Relaxed structures: P63mc AlN(11-20) on Cmc21 Si2N2O(100)

1 cell of AlN(11-20) on 1 of Si2N2O(100), with [0001] along [001]; the film is strained by +2.2% and −2.5% in the plane and +0.2% along its normal. The learned potential PET-MAD placed the film on the substrate, for up to three pairs of terminations. DFT then relaxed up to 6 Å on each side of the interface, with the rest of the substrate held and the rest of the film rigid, and the same atoms of each slab alone.

The interface (24 Al, 44 N, 10 O and 20 Si atoms), relaxed in r2SCAN+rVV10:
98
Lattice="4.8488 0 0 0 5.4893 0 0 0 53.76" pbc="T T F"
O 0.34 1.614 6.91
Si 0.057 1.877 8.378
Si 2.4 3.494 8.937
N 3.216 2.065 8.95
N 0.759 3.452 8.975
N 3.203 4.841 9.469
N 0.746 0.736 9.567
Si 2.412 0.851 9.869
Si 0.031 4.72 9.877
O 2.706 1.145 11.442
O 0.224 4.321 11.442
Si 2.423 0.83 13.011
Si 4.848 4.659 13.011
N 0.749 0.682 13.373
N 3.174 4.807 13.373
N 3.174 2.062 13.95
N 0.749 3.427 13.95
Si 4.848 1.915 14.312
Si 2.423 3.575 14.312
O 0.255 1.574 15.88
O 2.679 3.915 15.88
Si 4.848 1.915 17.448
Si 2.423 3.575 17.448
N 3.174 2.062 17.811
N 0.749 3.427 17.811
N 0.749 0.682 18.387
N 3.174 4.807 18.387
Si 2.423 0.83 18.75
Si 4.848 4.659 18.75
O 2.679 1.171 20.317
O 0.255 4.319 20.317
Si 2.423 0.83 21.885
Si 4.848 4.659 21.885
N 0.749 0.682 22.248
N 3.174 4.807 22.248
N 3.174 2.062 22.825
N 0.749 3.427 22.825
Si 4.848 1.915 23.187
Si 2.423 3.575 23.187
O 0.337 1.635 24.752
O 2.61 3.867 24.764
Si 0.09 1.867 26.337
Si 2.501 3.478 26.336
N 3.262 1.973 26.645
N 0.867 3.323 26.899
N 3.333 4.705 27.143
N 0.845 0.598 27.2
Si 2.527 0.698 27.514
Si 0.092 4.64 27.757
O 2.741 0.681 29.08
N 0.121 4.53 29.537
Al 0.805 2.864 29.991
Al 3.113 4.703 29.959
N 2.537 3.031 30.056
Al 0.748 0.013 31.328
N 0.15 1.789 31.321
Al 3.111 1.866 31.34
N 2.595 0.066 31.528
Al 0.729 2.698 32.93
N 0.176 4.516 32.855
N 2.604 2.716 32.977
Al 3.131 4.524 32.963
N 0.179 1.752 34.466
Al 3.139 1.758 34.484
Al 0.721 5.425 34.466
N 2.602 5.435 34.514
Al 0.719 2.675 36.035
N 2.604 2.679 36.035
N 0.181 4.491 36.035
Al 3.144 4.495 36.035
N 0.181 1.746 37.589
Al 3.144 1.751 37.588
Al 0.719 5.419 37.588
N 2.604 5.423 37.588
Al 0.719 2.675 39.141
N 2.604 2.679 39.141
N 0.181 4.491 39.142
Al 3.144 4.495 39.142
N 0.181 1.746 40.695
Al 3.144 1.751 40.695
Al 0.719 5.419 40.695
N 2.604 5.423 40.695
Al 0.718 2.676 42.243
N 2.603 2.68 42.243
N 0.178 4.49 42.243
Al 3.143 4.494 42.243
Al 3.143 1.747 43.777
N 0.183 1.755 43.799
Al 0.718 5.424 43.777
N 2.607 5.415 43.799
Al 0.711 2.687 45.39
N 2.595 2.679 45.352
N 0.171 4.492 45.352
Al 3.136 4.484 45.391
Al 0.803 0.093 46.707
Al 3.228 1.587 46.705
N 0.142 1.751 46.878
N 2.566 5.419 46.878

The strained slab of P63mc AlN(11-20) alone (24 Al and 24 N atoms), relaxed in r2SCAN+rVV10:
48
Lattice="4.8488 0 0 0 5.4893 0 0 0 30.24" pbc="T T F"
N 2.565 2.671 6.596
N 0.14 4.492 6.596
Al 0.798 2.829 6.767
Al 3.223 4.334 6.767
N 0.164 1.742 8.13
Al 3.13 1.736 8.088
Al 0.706 5.426 8.088
N 2.589 5.421 8.13
Al 0.713 2.674 9.699
N 2.601 2.667 9.684
N 0.177 4.495 9.683
Al 3.138 4.488 9.699
N 0.174 1.741 11.241
Al 3.137 1.747 11.236
Al 0.713 5.415 11.236
N 2.599 5.421 11.242
Al 0.713 2.67 12.791
N 2.599 2.675 12.791
N 0.176 4.487 12.792
Al 3.138 4.491 12.791
N 0.176 1.742 14.345
Al 3.138 1.746 14.345
Al 0.713 5.415 14.345
N 2.599 5.419 14.345
Al 0.713 2.67 15.898
N 2.599 2.675 15.898
N 0.176 4.487 15.898
Al 3.138 4.491 15.898
N 0.176 1.742 17.451
Al 3.138 1.746 17.451
Al 0.713 5.415 17.451
N 2.599 5.419 17.451
Al 0.713 2.672 18.999
N 2.597 2.676 18.999
N 0.173 4.485 19
Al 3.137 4.489 18.999
Al 3.137 1.742 20.534
Al 0.713 5.42 20.534
N 0.178 1.75 20.555
N 2.602 5.411 20.555
Al 0.705 2.683 22.146
N 2.589 2.675 22.108
N 0.165 4.488 22.109
Al 3.131 4.479 22.147
Al 0.798 0.089 23.464
Al 3.223 1.582 23.461
N 0.137 1.746 23.634
N 2.561 5.415 23.634
